Computed properties of HfNb6P4 (P-6m2)

This crystal was built from HfCr6P4 (P-6m2; itself a constructed crystal) by replacing Cr by Nb.

r2SCAN: meta-GGA DFT, gave the structure
PBEsol: plane-wave DFT, relaxed for itself
MACE-MPA-0: machine-learned potential, relaxed for itself

Computing times, on virtual CPUs of a shared AMD EPYC server
Method | k-points | One run
r2SCAN | 5×5×10 | 60 s on 1 CPU
PBEsol | 5×5×10 | 34 s on 1 CPU
r2SCAN (second run) | 5×5×10 | 40 s on 1 CPU
MACE-MPA-0 | n/a | under 1 s on 1 CPU
PBEsol+DMFT (w2dynamics) | 10×6×6 | not given
One run is the wall time to compute the 11-atom cell from scratch, at fixed geometry with those k-points, plus any analysis of its bands, orbitals and charges, which differs between methods. DMFT's k-points and times are for primitive cells, which can have fewer atoms, and one run covers its bands and all the iterations of its loop.

The formation energy's elemental references include orthorhombic P. The density of states is a broadened average over interpolated bands, and can be 20% or more from the value at the Fermi level itself.

Property | Method and value
Formation energy (eV/atom) | r2SCAN gives −0.891, PBEsol gives −0.890, MACE-MPA-0 gives −0.882
Volume per atom (Å³) | r2SCAN gives 16.35, PBEsol gives 15.97, MACE-MPA-0 gives 16.21
Density of states within 0.4 eV of E_F (states/eV per atom) | r2SCAN gives 0.68, PBEsol gives 0.72
Highest phonon at Γ (cm⁻¹) | PBEsol gives 450, MACE-MPA-0 gives 398

It has no band gap in r2SCAN, and the states at the Fermi level are mainly Nb d. Dynamical mean-field theory (PBEsol+DMFT in w2dynamics; U = 3 eV and J = 0.48 eV on Nb d; a static U of 2 eV on P p) describes the paramagnet at 600 K. Such results depend on U and J, and some true Mott insulators stay metals. The paramagnet is a Fermi liquid. It has a mass enhancement of 1.1 and no large unscreened d moment.

At 0 K, r2SCAN finds it unstable against strain.

The crystal is hexagonal (P-6m2). Its primitive cell in JSON:
{"lattice_angstrom": [[7.8168, 0.0, 0.0], [-3.9084, 6.7696, 0.0], [0.0, 0.0, 3.3994]], "species": ["P", "P", "P", "P", "Nb", "Nb", "Nb", "Nb", "Nb", "Nb", "Hf"], "fractional": [[0.3333, 0.6667, 0.0], [0.8317, 0.1683, 0.5], [0.3365, 0.1683, 0.5], [0.8317, 0.6635, 0.5], [0.5411, 0.4589, 0.0], [0.9177, 0.4589, 0.0], [0.5411, 0.0823, 0.0], [0.1998, 0.8002, 0.5], [0.6004, 0.8002, 0.5], [0.1998, 0.3996, 0.5], [0.0, 0.0, 0.0]]}